Relaxed structures: In0.125Ga0.875As/Al0.375Ga0.625As0.75P0.25 on GaAs(001)

Each layer is strained to the substrate's lattice, and an alloy is one quasirandom cell.

A superlattice of the two layers (Al11As43Ga33In4P5), relaxed in r2SCAN:
96
Lattice="7.9917 0 0 0 7.9917 0 0 0 33.9412" pbc="T T T"
Ga 0.038 4.02 0.725
Ga 3.96 4.017 0.72
In 0.02 7.975 0.742
Ga 3.966 7.973 0.734
As 5.994 4.089 2.079
As 2.001 3.999 2.201
As 5.893 7.894 2.186
As 2.087 0.002 2.283
In 5.981 2.024 3.63
Ga 5.975 5.966 3.635
Ga 2.018 2.016 3.658
Ga 2.013 5.979 3.655
As 0.086 1.998 5.134
As 3.999 5.974 5.081
As 7.986 5.989 5.054
As 3.914 2.006 5.162
Ga 0.015 4.01 6.509
Ga 3.984 4.008 6.515
Ga 0.014 7.974 6.508
Ga 3.984 7.97 6.514
As 2.011 4.008 7.92
As 5.983 3.995 7.899
As 1.998 7.977 7.94
As 5.995 7.989 7.919
Ga 2.014 2.011 9.329
Ga 5.979 2.01 9.327
Ga 2.012 5.979 9.329
Ga 5.977 5.979 9.325
As 0 2.084 10.702
As 0.008 5.907 10.681
As 3.997 1.994 10.781
As 3.983 5.993 10.76
Ga 0.015 4.01 12.186
Ga 3.988 4.007 12.189
In 0.023 7.979 12.203
Ga 3.977 7.975 12.196
As 2.002 3.993 13.634
As 5.998 4.079 13.573
As 2.095 0.003 13.74
As 5.899 7.896 13.654
Ga 2.023 2.027 15.107
In 5.98 2.01 15.121
Ga 2.019 5.964 15.096
Ga 5.976 5.971 15.109
As 0.011 5.997 16.506
As 3.988 5.974 16.544
As 0.105 1.989 16.598
As 3.899 2.006 16.637
Ga 0.02 4.013 17.949
Ga 3.981 4.012 17.989
Al 0.067 7.969 17.976
Al 3.933 7.967 17.98
As 5.994 7.984 19.316
As 1.992 4.018 19.389
As 6.003 3.998 19.366
P 2.001 7.966 19.365
Ga 2.001 1.951 20.715
Al 5.991 1.975 20.744
Al 2.002 6.042 20.754
Al 5.991 6.012 20.759
As 0.01 1.978 22.128
As 0.006 6.012 22.143
As 3.985 1.98 22.152
As 3.991 6.012 22.168
Ga 0.007 3.992 23.513
Ga 0.044 0.004 23.564
Ga 3.95 0.005 23.603
Ga 3.99 3.992 23.553
P 1.975 0.003 24.937
As 6.014 0.001 24.94
As 1.978 3.996 24.939
As 6.014 3.998 24.943
Ga 1.945 1.954 26.296
Ga 6.048 1.991 26.338
Ga 1.945 6.042 26.296
Al 6.048 6.005 26.348
P 0.013 1.984 27.687
As 3.983 1.97 27.662
P 0.017 6.015 27.694
As 3.981 6.029 27.668
Al 0.04 0.009 29.042
Ga 0.012 3.993 28.985
Ga 3.983 3.994 29.004
Al 3.952 0.008 29.113
P 1.98 0.02 30.437
As 6.009 0.006 30.45
As 2.005 3.996 30.404
As 5.984 3.997 30.396
Ga 2.003 1.983 31.803
Al 5.981 2.02 31.833
Al 2.003 6.033 31.758
Al 5.98 5.979 31.828
As 0.026 5.908 33.146
As 0.004 2.088 33.193
As 3.96 6.001 33.219
As 3.983 1.994 33.263
